Relaxed crystal structures

Dy2BC (C2/m), relaxed in r2SCAN:
{"group": "C2/m", "cell": {"a": 12.274, "b": 3.508, "c": 9.186, "beta": 130.21}, "sites": [["Dy", "4i", 0.062, 0, 0.3606], ["Dy", "4i", 0.2983, 0, 0.887], ["B", "4i", 0.4188, 0, 0.3907], ["C", "4i", 0.3732, 0, 0.195]]}

Dy2BC (Cmcm), relaxed in r2SCAN:
{"group": "Cmcm", "cell": {"a": 3.671, "b": 21.565, "c": 3.386}, "sites": [["Dy", "4c", 0, 0.0734, 0.25], ["Dy", "4c", 0, 0.3055, 0.25], ["B", "4c", 0, 0.4835, 0.25], ["C", "4c", 0, 0.1852, 0.25]]}

Ho2CoC (P21/m), relaxed in r2SCAN:
{"group": "P2_1/m", "cell": {"a": 7.188, "b": 3.669, "c": 11.181, "beta": 98.97}, "sites": [["Ho", "2e", 0.0406, 0.25, 0.1605], ["Ho", "2e", 0.1502, 0.25, 0.6057], ["Ho", "2e", 0.5442, 0.25, 0.169], ["Ho", "2e", 0.6514, 0.25, 0.6066], ["Co", "2e", 0.2459, 0.25, 0.9488], ["Co", "2e", 0.7211, 0.25, 0.9482], ["C", "2e", 0.0943, 0.25, 0.3767], ["C", "2e", 0.5977, 0.25, 0.3825]]}
